Relaxed structures from a DFT study of these cases:
- a C dangling bond (backed by three Si) with added SH near the interface of SiO2 on the polar faces of 4H-SiC
- a C dangling bond (backed by three Si) near the interface of SiO2 on the polar faces of 4H-SiC

They can include metastable forms and reference structures, such as a clean host or a free molecule. Learned potentials proposed many of the starting structures, and made any amorphous part.

A periodic cell (C91H8O63SSi120), relaxed in r2SCAN:
283
Lattice="11.0972 0 0 -0.4268 11.089 0 -0.8096 0.6209 25.9901" pbc="T T T"
C 4.052 4.622 0.501
C 4.932 1.625 0.63
C 3.15 7.594 0.632
C 10.845 0.102 0.732
C 6.148 6.849 0.699
C 8.261 9.013 0.698
C 2.311 10.544 0.726
C 7.941 1.036 0.757
C 1.893 2.387 0.795
C 10.006 3.029 0.767
C 7.02 3.878 0.79
C 0.938 5.303 0.755
C 9.153 6.056 0.816
C 0.17 8.273 0.797
C 5.289 9.798 0.763
Si 3.639 2.894 1.246
Si 2.74 5.833 1.179
Si 5.727 5.12 1.297
Si 4.862 8.068 1.322
Si 1.884 8.804 1.331
Si 7.018 10.31 1.262
Si 4.025 11.032 1.34
Si 1.45 0.643 1.361
Si 6.582 2.167 1.368
Si 0.583 3.563 1.401
Si 8.726 4.301 1.391
Si -0.252 6.582 1.449
Si 7.835 7.314 1.363
Si 9.971 9.491 1.363
Si 9.626 1.349 1.486
C 2.738 5.83 3.129
C 1.464 0.66 3.247
C 6.583 2.146 3.249
C 3.624 2.891 3.175
C 5.719 5.105 3.2
C 7.861 7.315 3.241
C 4.865 8.063 3.21
C 1.894 8.797 3.223
C 9.99 9.517 3.249
C 7.021 10.303 3.186
C 4.026 11.026 3.227
C 9.597 1.379 3.324
C 0.608 3.607 3.27
C 8.728 4.345 3.264
C -0.245 6.569 3.296
Si 2.337 4.115 3.826
Si 4.439 6.333 3.824
Si 1.483 7.065 3.848
Si 6.577 8.566 3.837
Si 6.16 0.42 3.859
Si 3.181 1.17 3.851
Si 0.204 1.885 3.916
Si 8.291 2.622 3.891
Si 5.305 3.382 3.857
Si 10.432 4.839 3.899
Si 7.428 5.587 3.857
Si 9.566 7.804 3.893
Si 3.596 9.299 3.857
Si 0.61 10.019 3.873
Si 8.716 10.744 3.892
C 2.337 4.118 5.737
C 7.436 5.59 5.749
C 4.447 6.338 5.73
C 1.485 7.068 5.745
C 6.581 8.56 5.737
C 6.162 0.41 5.753
C 3.178 1.166 5.757
C 0.196 1.891 5.792
C 8.293 2.625 5.772
C 5.309 3.377 5.754
C 10.436 4.845 5.775
C 9.576 7.805 5.774
C 3.599 9.298 5.755
C 0.614 10.024 5.77
C 8.716 10.749 5.776
Si 1.477 0.663 6.403
Si 9.574 1.389 6.388
Si 6.581 2.131 6.381
Si 3.608 2.886 6.389
Si 0.634 3.622 6.384
Si 8.721 4.355 6.378
Si 5.724 5.107 6.367
Si 2.756 5.839 6.384
Si -0.224 6.575 6.375
Si 7.857 7.323 6.366
Si 4.876 8.062 6.372
Si 1.9 8.793 6.388
Si 10.004 9.529 6.4
Si 7.008 10.273 6.396
Si 4.03 11.02 6.39
C 5.723 5.111 8.25
C 7.858 7.331 8.243
C 1.476 0.667 8.293
C 9.574 1.389 8.261
C 6.578 2.124 8.265
C 3.61 2.882 8.289
C 0.64 3.625 8.262
C 8.727 4.355 8.255
C 2.755 5.84 8.283
C -0.217 6.58 8.251
C 4.882 8.062 8.268
C 1.903 8.795 8.28
C 10.008 9.534 8.285
C 7.011 10.278 8.289
C 4.031 11.018 8.288
Si 6.989 3.856 8.845
Si 9.158 6.113 8.834
Si 7.872 0.916 8.921
Si 4.88 1.649 8.943
Si 1.907 2.399 8.929
Si 10.036 3.104 8.857
Si 4.03 4.607 8.922
Si 1.049 5.345 8.916
Si 6.16 6.83 8.895
Si 3.184 7.565 8.92
Si 0.194 8.3 8.907
Si 8.293 9.044 8.909
Si 5.305 9.782 8.926
Si 2.328 10.521 8.92
Si -0.667 11.264 8.914
C 10.049 3.095 10.718
C 6.983 3.848 10.696
C 9.16 6.119 10.684
C 7.877 0.922 10.832
C 1.906 2.408 10.836
C 4.036 4.609 10.83
C 1.049 5.343 10.826
C 6.165 6.83 10.793
C 3.191 7.568 10.827
C 0.192 8.295 10.799
C 8.295 9.045 10.805
C 5.308 9.784 10.831
C 2.326 10.524 10.809
C -0.669 11.274 10.807
C 4.879 1.65 10.873
Si 8.731 4.354 11.114
Si 1.472 0.674 11.419
Si 5.77 5.092 11.399
Si -0.259 6.562 11.409
Si 7.88 7.3 11.401
Si 1.895 8.799 11.429
Si 10.013 9.543 11.408
Si 7.019 10.279 11.449
Si 9.586 1.426 11.462
Si 6.605 2.163 11.46
Si 3.6 2.9 11.507
Si 0.602 3.622 11.465
Si 2.763 5.845 11.462
Si 4.9 8.061 11.472
Si 4.021 10.998 11.486
C 8.739 4.339 12.839
C 1.478 0.677 13.277
C 5.816 5.081 13.28
C -0.285 6.535 13.313
C 7.901 7.272 13.299
C 1.879 8.797 13.306
C 10.017 9.56 13.279
C 7.022 10.28 13.338
C 9.586 1.454 13.442
C 6.62 2.177 13.394
C 0.566 3.627 13.419
C 2.784 5.861 13.367
C 4.92 8.056 13.415
C 4.021 10.981 13.408
C 3.585 2.92 13.47
Si 7.637 5.439 13.813
Si 8.356 2.88 13.897
Si 10.196 4.794 13.866
Si 4.555 6.3 13.933
Si 1.422 7.073 13.91
Si 9.596 7.817 13.865
Si 0.619 10.046 13.901
Si 8.73 10.78 13.941
Si 6.17 0.427 13.974
Si 3.166 1.147 13.973
Si 0.229 1.875 14.004
Si 5.349 3.413 13.974
Si 2.251 4.196 14.047
Si 6.663 8.529 13.978
Si 3.559 9.218 14.043
C 8.719 4.408 15.164
H 1.263 7.147 15.357
O 9.538 7.954 15.497
O 0.675 10.215 15.549
O 6.058 0.428 15.591
O 2.966 1.026 15.606
O 5.513 3.626 15.607
O 4.796 6.168 15.564
O 6.989 8.572 15.613
O 8.735 10.529 15.575
O 0.441 1.665 15.665
O 2.006 4.485 15.663
O 3.337 8.949 15.662
Si 8.487 9.02 16.146
Si 1.54 0.547 16.238
H 8.699 4.45 16.249
Si 5.194 4.919 16.532
Si 6.235 0.751 17.149
H 10.422 1.777 17.072
Si 2.41 5.142 17.096
O 2.455 6.758 17.102
Si 3.098 8.252 17.123
O 7.464 1.789 17.298
O 3.888 4.578 17.422
O 6.287 5.29 17.657
O 8.759 8.984 17.714
O 4.903 1.462 17.753
O 4.561 8.184 17.795
O 1.236 11.507 17.84
O 10.037 1.552 17.931
O 6.094 10.414 17.879
O 2.118 9.114 18.081
O 1.498 4.58 18.306
Si 8.623 2.164 18.363
O 8.731 3.788 18.496
O 8.96 6.502 18.68
Si 5.59 9.076 18.651
Si 8.402 8.005 18.945
Si 1.502 10.331 18.955
O 6.791 8.076 19.062
Si 4.578 2.222 19.151
O 3.014 2.608 19.271
Si 5.902 5.048 19.256
O 5.51 3.492 19.417
Si 8.719 5.093 19.459
Si 1.901 3.711 19.627
H 4.853 5.943 19.733
O 0.093 9.999 19.66
O 8.189 1.454 19.751
O 4.862 9.563 19.995
O 7.252 5.243 20.13
O 0.554 2.998 20.174
O 2.522 10.684 20.185
O 4.988 1.173 20.302
O 9.062 8.598 20.283
O 9.835 4.893 20.602
Si 4.075 10.778 20.691
O 2.454 4.689 20.828
Si -0.984 9.696 20.825
Si 8.706 1.18 21.253
Si -0.494 3.623 21.253
O 9.303 11.012 21.299
O 9.541 2.506 21.69
O 1.019 6.714 21.721
Si 1.679 5.286 22.124
O -0.237 9.029 22.101
O 7.392 0.91 22.168
O 4.544 10.687 22.243
O 0.438 4.251 22.447
Si 0.152 7.615 22.753
Si 5.676 11.542 23.053
O 9.892 6.794 23.173
O 2.581 5.546 23.442
O 5.349 1.652 23.788
O 8.83 4.446 24.099
O 1.097 7.804 24.057
O 9.529 1.903 24.223
O 4.098 3.673 24.187
O 2.842 1.347 24.27
O 5.093 5.946 24.328
O 3.897 8.104 24.275
O 6.621 8.257 24.252
O 2.293 9.982 24.294
O 8.749 10.268 24.34
O 6.211 10.689 24.308
O 0.002 11.281 24.296
Si 9.471 5.921 24.461
Si 3.669 5.143 24.589
Si 4.152 2.177 24.717
Si 5.304 7.478 24.82
Si 2.396 8.458 24.766
Si 7.313 9.645 24.83
Si 9.611 11.587 24.848
H 0.487 4.417 24.931
Si 1.513 11.248 24.862
Si 8.751 3.089 25.027
S 1.036 3.192 24.966
O -0.221 5.884 25.314
O 8.382 6.738 25.343
O 7.359 2.191 25.367
H 6.235 4.48 25.687
H -0.664 8.838 25.692
H 4.448 10.422 25.659

A periodic cell (C91H8O63SSi120, charge +1, net moment 1 μB), relaxed in r2SCAN:
283
Lattice="11.0972 0 0 -0.4268 11.089 0 -0.8096 0.6209 25.9901" pbc="T T T"
C 4.05 4.634 0.48
C 4.926 1.626 0.634
C 3.149 7.612 0.627
C 10.831 0.098 0.737
C 1.884 2.401 0.733
C 0.948 5.286 0.72
C 6.142 6.854 0.693
C 8.256 9.017 0.696
C 2.302 10.559 0.73
C 7.926 1.034 0.753
C 9.988 3.024 0.769
C 7.009 3.88 0.786
C 9.162 6.052 0.803
C 0.168 8.274 0.794
C 5.282 9.804 0.763
Si 3.655 2.909 1.241
Si 2.742 5.849 1.177
Si 5.727 5.129 1.3
Si 4.859 8.076 1.328
Si 1.877 8.809 1.339
Si 7.008 10.309 1.267
Si 1.426 0.627 1.373
Si 6.577 2.17 1.376
Si 0.537 3.587 1.425
Si 8.711 4.305 1.392
Si -0.257 6.584 1.444
Si 7.834 7.315 1.355
Si 9.961 9.484 1.373
Si 4.02 11.034 1.352
Si 9.606 1.343 1.494
C 2.733 5.835 3.12
C 1.451 0.67 3.241
C 6.572 2.148 3.248
C 3.604 2.895 3.153
C 5.709 5.107 3.194
C 7.859 7.312 3.231
C 4.861 8.066 3.209
C 1.888 8.802 3.222
C 9.983 9.515 3.25
C 7.014 10.305 3.185
C 4.018 11.03 3.228
C 9.584 1.378 3.324
C 0.598 3.602 3.269
C 8.719 4.348 3.26
C -0.241 6.564 3.286
Si 2.328 4.123 3.827
Si 4.433 6.338 3.828
Si 6.574 8.565 3.839
Si 6.153 0.421 3.866
Si 3.172 1.171 3.853
Si 0.187 1.883 3.927
Si 8.28 2.625 3.898
Si 5.295 3.385 3.855
Si 10.419 4.843 3.905
Si 7.421 5.589 3.86
Si 1.48 7.069 3.853
Si 9.562 7.801 3.893
Si 3.591 9.301 3.864
Si 0.601 10.019 3.878
Si 8.706 10.741 3.9
C 5.297 3.378 5.746
C 2.329 4.121 5.73
C 7.428 5.591 5.745
C 4.439 6.34 5.726
C 1.479 7.07 5.742
C 6.576 8.56 5.734
C 6.155 0.411 5.753
C 3.17 1.169 5.751
C 0.187 1.891 5.792
C 8.284 2.626 5.771
C 10.428 4.845 5.772
C 9.571 7.804 5.769
C 3.594 9.3 5.754
C 0.608 10.028 5.767
C 8.709 10.75 5.776
Si 1.469 0.664 6.408
Si 9.564 1.39 6.394
Si 6.572 2.133 6.385
Si 3.599 2.888 6.393
Si 0.626 3.624 6.389
Si 8.713 4.356 6.382
Si 5.715 5.109 6.369
Si 2.749 5.841 6.387
Si -0.229 6.576 6.379
Si 7.851 7.324 6.37
Si 4.871 8.064 6.376
Si 1.895 8.795 6.393
Si 9.997 9.529 6.404
Si 7.001 10.273 6.402
Si 4.023 11.022 6.394
C 5.716 5.111 8.247
C -0.223 6.581 8.25
C 7.852 7.331 8.241
C 1.469 0.669 8.292
C 9.567 1.39 8.261
C 6.571 2.126 8.262
C 3.602 2.884 8.286
C 0.634 3.627 8.261
C 8.721 4.356 8.252
C 2.748 5.84 8.28
C 4.876 8.063 8.267
C 1.896 8.796 8.278
C 10.002 9.534 8.283
C 7.004 10.278 8.288
C 4.024 11.02 8.286
Si 6.982 3.857 8.847
Si 9.152 6.114 8.837
Si 7.864 0.917 8.925
Si 4.873 1.651 8.947
Si 1.9 2.4 8.933
Si 10.029 3.105 8.86
Si 4.024 4.608 8.925
Si 1.043 5.346 8.92
Si 6.154 6.831 8.898
Si 3.179 7.566 8.924
Si 0.188 8.3 8.91
Si 8.287 9.045 8.912
Si 5.299 9.783 8.929
Si 2.322 10.522 8.923
Si -0.673 11.265 8.917
C 10.044 3.096 10.718
C 6.978 3.849 10.695
C 9.154 6.12 10.683
C 7.871 0.923 10.832
C 1.9 2.409 10.836
C 4.031 4.61 10.829
C 1.044 5.343 10.826
C 6.159 6.831 10.792
C 3.186 7.569 10.826
C 0.187 8.296 10.798
C 8.289 9.046 10.804
C 5.303 9.784 10.83
C 2.32 10.524 10.809
C -0.675 11.275 10.806
C 4.873 1.651 10.871
Si 8.725 4.355 11.116
Si 1.466 0.675 11.422
Si 5.764 5.093 11.402
Si -0.265 6.562 11.411
Si 7.875 7.3 11.403
Si 1.89 8.8 11.432
Si 10.007 9.543 11.41
Si 9.581 1.427 11.465
Si 6.599 2.164 11.462
Si 3.595 2.901 11.509
Si 0.597 3.622 11.469
Si 2.758 5.845 11.465
Si 4.895 8.061 11.475
Si 7.014 10.28 11.452
Si 4.015 10.998 11.489
C 8.734 4.34 12.839
C 1.473 0.678 13.278
C 5.811 5.081 13.28
C -0.29 6.535 13.312
C 7.896 7.272 13.299
C 1.874 8.797 13.306
C 10.012 9.56 13.279
C 7.017 10.28 13.338
C 9.581 1.455 13.441
C 6.615 2.177 13.393
C 0.561 3.627 13.421
C 2.78 5.861 13.368
C 4.915 8.056 13.416
C 4.016 10.982 13.409
C 3.58 2.921 13.469
Si 7.632 5.439 13.814
Si 8.351 2.88 13.897
Si 10.191 4.795 13.868
Si 4.551 6.3 13.935
Si 1.417 7.074 13.911
Si 9.592 7.817 13.866
Si 0.614 10.046 13.903
Si 8.726 10.781 13.942
Si 6.166 0.428 13.974
Si 3.161 1.148 13.974
Si 0.224 1.875 14.007
Si 5.344 3.413 13.975
Si 2.247 4.196 14.048
Si 6.659 8.529 13.98
Si 3.554 9.218 14.044
C 8.714 4.409 15.164
H 1.257 7.146 15.358
O 9.535 7.954 15.497
O 6.06 0.431 15.591
O 2.962 1.029 15.607
O 5.508 3.624 15.607
O 4.793 6.167 15.566
O 6.987 8.573 15.614
O 0.672 10.214 15.55
O 8.732 10.531 15.575
O 0.434 1.663 15.668
O 2.008 4.481 15.665
O 3.331 8.949 15.663
Si 8.486 9.021 16.146
Si 1.537 0.547 16.238
H 8.694 4.451 16.25
Si 5.194 4.918 16.532
Si 6.241 0.746 17.15
H 10.422 1.754 17.085
Si 2.411 5.141 17.096
O 2.449 6.756 17.104
Si 3.092 8.25 17.122
O 7.466 1.787 17.309
O 3.89 4.58 17.429
O 6.292 5.284 17.657
O 8.763 8.984 17.714
O 4.907 1.451 17.76
O 4.557 8.181 17.791
O 1.233 11.507 17.841
O 10.038 1.54 17.949
O 6.103 10.407 17.875
O 2.111 9.11 18.083
O 1.502 4.576 18.311
Si 8.627 2.165 18.368
O 8.749 3.788 18.499
Si 5.595 9.067 18.64
O 8.975 6.501 18.688
Si 8.405 8.002 18.941
Si 1.5 10.331 18.951
O 6.793 8.065 19.054
Si 4.589 2.217 19.154
O 3.025 2.602 19.28
Si 5.91 5.044 19.255
O 5.519 3.488 19.422
Si 8.729 5.092 19.46
Si 1.913 3.705 19.623
H 4.863 5.939 19.738
O 0.092 10.01 19.672
O 8.188 1.476 19.77
O 4.871 9.556 19.988
O 7.262 5.237 20.131
O 0.57 2.995 20.189
O 2.525 10.68 20.182
O 4.994 1.17 20.311
O 9.058 8.599 20.284
O 9.842 4.888 20.614
Si 4.08 10.768 20.676
O 2.467 4.688 20.829
Si -0.993 9.701 20.822
Si 8.705 1.188 21.263
Si -0.485 3.619 21.255
O 9.287 11.008 21.316
O 9.564 2.498 21.719
O 1.058 6.734 21.728
Si 1.69 5.293 22.11
O -0.248 9.032 22.107
O 7.388 0.939 22.194
O 4.547 10.667 22.234
O 0.455 4.253 22.458
Si 0.172 7.628 22.748
Si 5.664 11.532 23.043
O 9.948 6.759 23.18
O 2.577 5.534 23.46
O 5.287 1.61 23.794
O 8.811 4.433 24.097
O 1.102 7.845 24.067
O 4.071 3.684 24.212
O 2.731 1.471 24.31
O 9.518 1.899 24.257
O 5.132 5.967 24.3
O 3.899 8.112 24.271
O 6.646 8.246 24.263
O 2.327 10.042 24.305
O 8.748 10.255 24.335
O 6.205 10.684 24.304
O -0.012 11.303 24.307
Si 9.53 5.87 24.449
Si 3.721 5.185 24.573
Si 4.132 2.182 24.73
H 1.653 4.164 24.713
Si 5.312 7.499 24.817
Si 2.405 8.501 24.764
Si 7.309 9.647 24.831
Si 1.497 11.279 24.872
Si 9.589 11.567 24.856
Si 8.708 3.086 25.03
S 0.773 3.197 25.004
O -0.143 5.72 25.3
O 8.499 6.752 25.341
O 7.319 2.197 25.361
H 6.229 4.479 25.683
H -0.667 8.841 25.69
H 4.445 10.432 25.659

A periodic cell (C91H8O63SSi120), relaxed in r2SCAN:
283
Lattice="11.0972 0 0 -0.4268 11.089 0 -0.8096 0.6209 25.9901" pbc="T T T"
C 4.048 4.624 0.497
C 4.931 1.624 0.631
C 3.15 7.594 0.626
C 10.837 0.096 0.735
C 7.943 1.035 0.745
C 6.148 6.847 0.696
C 8.26 9.011 0.694
C 2.31 10.539 0.736
C 1.884 2.381 0.761
C 9.999 3.03 0.781
C 7.019 3.877 0.786
C 0.942 5.307 0.758
C 9.153 6.052 0.813
C 0.169 8.271 0.799
C 5.289 9.798 0.762
Si 3.635 2.889 1.235
Si 2.738 5.833 1.183
Si 1.444 0.643 1.346
Si 5.724 5.118 1.292
Si 4.862 8.067 1.319
Si 1.882 8.798 1.334
Si 7.018 10.31 1.258
Si 4.026 11.031 1.344
Si 6.584 2.166 1.359
Si 0.576 3.568 1.398
Si 8.722 4.301 1.394
Si 7.836 7.31 1.361
Si 9.968 9.485 1.365
Si 9.619 1.349 1.488
Si -0.251 6.578 1.453
C 2.736 5.833 3.131
C 1.459 0.666 3.235
C 6.58 2.145 3.243
C 3.614 2.892 3.164
C 5.715 5.105 3.195
C 7.858 7.315 3.24
C 4.863 8.064 3.207
C 1.89 8.797 3.223
C 9.986 9.517 3.249
C 7.019 10.305 3.183
C 4.023 11.027 3.227
C 9.592 1.379 3.325
C 0.604 3.612 3.268
C 8.722 4.347 3.267
C -0.252 6.572 3.3
Si 3.175 1.172 3.845
Si 5.3 3.383 3.848
Si 2.331 4.118 3.823
Si 4.436 6.335 3.823
Si 1.478 7.065 3.849
Si 6.574 8.566 3.834
Si 6.158 0.422 3.856
Si 0.199 1.89 3.912
Si 8.287 2.624 3.89
Si 10.426 4.842 3.899
Si 7.424 5.588 3.856
Si 9.562 7.805 3.894
Si 3.593 9.299 3.855
Si 0.606 10.023 3.867
Si 8.712 10.745 3.892
C 5.303 3.378 5.747
C 2.333 4.12 5.734
C 7.431 5.592 5.747
C 4.443 6.34 5.728
C 1.48 7.07 5.745
C 6.577 8.562 5.734
C 6.158 0.412 5.75
C 3.173 1.168 5.751
C 0.192 1.893 5.788
C 8.287 2.627 5.771
C 10.431 4.846 5.775
C 9.571 7.808 5.774
C 3.596 9.3 5.752
C 0.61 10.028 5.765
C 8.712 10.751 5.774
Si 1.472 0.665 6.399
Si 9.57 1.391 6.385
Si 6.576 2.133 6.378
Si 3.603 2.888 6.385
Si 0.63 3.625 6.381
Si 8.716 4.357 6.376
Si 5.719 5.109 6.364
Si 2.752 5.841 6.381
Si -0.229 6.577 6.374
Si 7.852 7.325 6.365
Si 4.873 8.064 6.37
Si 1.896 8.796 6.385
Si 9.999 9.531 6.398
Si 7.004 10.274 6.394
Si 4.026 11.022 6.386
C 5.718 5.112 8.247
C -0.222 6.583 8.25
C 7.853 7.333 8.241
C 1.471 0.67 8.29
C 9.57 1.391 8.258
C 6.574 2.126 8.261
C 3.605 2.884 8.285
C 0.636 3.627 8.26
C 8.722 4.357 8.252
C 2.75 5.842 8.28
C 4.877 8.064 8.266
C 1.898 8.798 8.277
C 10.004 9.537 8.283
C 7.006 10.28 8.287
C 4.026 11.021 8.284
Si 6.984 3.858 8.842
Si 9.153 6.115 8.832
Si 7.867 0.918 8.918
Si 4.875 1.651 8.94
Si 1.902 2.401 8.926
Si 10.031 3.107 8.854
Si 4.025 4.609 8.919
Si 1.044 5.347 8.913
Si 6.155 6.832 8.893
Si 3.18 7.567 8.917
Si 0.19 8.302 8.904
Si 8.289 9.047 8.906
Si 5.301 9.785 8.922
Si 2.324 10.523 8.916
Si -0.671 11.267 8.911
C 10.044 3.098 10.716
C 6.978 3.85 10.694
C 9.155 6.122 10.681
C 7.873 0.925 10.829
C 1.901 2.411 10.833
C 4.031 4.611 10.827
C 1.044 5.346 10.824
C 6.159 6.833 10.79
C 3.186 7.571 10.824
C 0.188 8.298 10.796
C 8.29 9.048 10.802
C 5.303 9.787 10.827
C 2.321 10.526 10.806
C -0.674 11.277 10.804
C 4.874 1.652 10.869
Si 8.726 4.357 11.111
Si 1.467 0.677 11.416
Si 5.765 5.095 11.396
Si -0.264 6.564 11.406
Si 7.875 7.302 11.398
Si 1.891 8.802 11.426
Si 10.008 9.546 11.405
Si 7.014 10.282 11.446
Si 9.582 1.429 11.459
Si 6.6 2.166 11.457
Si 3.596 2.903 11.503
Si 0.598 3.624 11.461
Si 2.758 5.848 11.458
Si 4.895 8.064 11.469
Si 4.016 11.001 11.483
C 8.734 4.342 12.835
C 1.473 0.68 13.274
C 5.811 5.084 13.277
C -0.29 6.538 13.309
C 7.896 7.275 13.296
C 1.874 8.801 13.303
C 10.012 9.563 13.276
C 7.017 10.283 13.334
C 9.581 1.457 13.439
C 6.615 2.18 13.392
C 0.561 3.63 13.415
C 2.78 5.864 13.362
C 4.915 8.06 13.412
C 4.016 10.984 13.405
C 3.58 2.923 13.466
Si 7.631 5.442 13.81
Si 8.351 2.883 13.893
Si 10.191 4.797 13.863
Si 4.55 6.304 13.929
Si 1.417 7.076 13.906
Si 9.591 7.82 13.862
Si 0.614 10.049 13.899
Si 8.725 10.783 13.938
Si 6.165 0.43 13.971
Si 3.16 1.15 13.97
Si 0.224 1.878 14.001
Si 5.343 3.416 13.971
Si 2.246 4.199 14.041
Si 6.657 8.532 13.975
Si 3.554 9.222 14.04
C 8.714 4.411 15.16
H 1.258 7.15 15.353
O 9.532 7.957 15.494
O 0.669 10.219 15.547
O 6.054 0.429 15.587
O 2.96 1.031 15.603
O 5.506 3.631 15.604
O 4.79 6.173 15.56
O 6.983 8.575 15.609
O 8.729 10.533 15.571
O 0.435 1.668 15.663
O 2.003 4.49 15.656
O 3.332 8.956 15.66
Si 8.482 9.023 16.142
Si 1.534 0.551 16.235
H 8.694 4.453 16.246
Si 5.188 4.925 16.527
Si 6.229 0.752 17.146
H 10.414 1.773 17.075
Si 2.404 5.149 17.088
O 2.448 6.764 17.098
Si 3.09 8.258 17.12
O 7.455 1.792 17.299
O 3.882 4.586 17.418
O 4.895 1.461 17.747
O 6.282 5.296 17.652
O 8.752 8.988 17.71
O 4.551 8.19 17.795
O 1.23 11.512 17.837
O 10.025 1.547 17.932
O 6.09 10.416 17.876
O 2.108 9.119 18.079
O 1.488 4.583 18.293
Si 8.615 2.168 18.362
O 8.729 3.792 18.489
Si 5.584 9.08 18.649
O 8.954 6.505 18.675
Si 8.395 8.007 18.94
Si 1.494 10.337 18.953
Si 4.572 2.226 19.143
O 6.784 8.078 19.058
O 3.009 2.613 19.26
Si 5.897 5.053 19.25
O 5.506 3.495 19.405
Si 8.714 5.096 19.453
Si 1.896 3.717 19.613
H 4.849 5.946 19.73
O 0.084 10.013 19.66
O 8.178 1.468 19.755
O 4.859 9.569 19.995
O 7.248 5.244 20.125
O 0.549 3 20.158
O 2.518 10.689 20.182
O 4.981 1.181 20.297
O 9.055 8.601 20.276
O 9.83 4.894 20.597
Si 4.071 10.785 20.687
O 2.45 4.7 20.807
Si -0.995 9.702 20.821
Si -0.493 3.626 21.241
Si 8.697 1.189 21.255
O 9.284 11.013 21.299
O 9.549 2.506 21.691
O 1.005 6.718 21.706
Si 1.68 5.298 22.108
O -0.248 9.036 22.096
O 7.382 0.936 22.178
O 4.54 10.698 22.24
O 0.453 4.243 22.428
Si 0.148 7.622 22.746
Si 5.669 11.55 23.058
O 9.899 6.798 23.18
O 2.601 5.578 23.407
O 5.323 1.641 23.808
O 1.113 7.837 24.03
O 8.851 4.448 24.1
O 9.572 1.909 24.233
O 4.049 3.672 24.183
O 6.624 8.254 24.247
O 2.785 1.393 24.295
H 0.915 2.347 24.339
O 5.092 5.939 24.328
O 3.907 8.105 24.272
O 2.326 10.002 24.302
O 8.749 10.263 24.334
O 6.212 10.687 24.301
O 0.008 11.299 24.313
Si 9.501 5.92 24.477
Si 3.656 5.155 24.578
Si 4.129 2.183 24.727
Si 5.31 7.471 24.818
Si 2.407 8.467 24.76
Si 7.31 9.64 24.827
Si 1.52 11.243 24.884
Si 9.601 11.575 24.858
Si 8.782 3.1 25.033
S 0.883 3.498 25.004
O -0.21 5.967 25.334
O 8.366 6.712 25.34
O 7.389 2.181 25.357
H 6.242 4.483 25.683
H -0.666 8.827 25.695
H 4.448 10.425 25.658
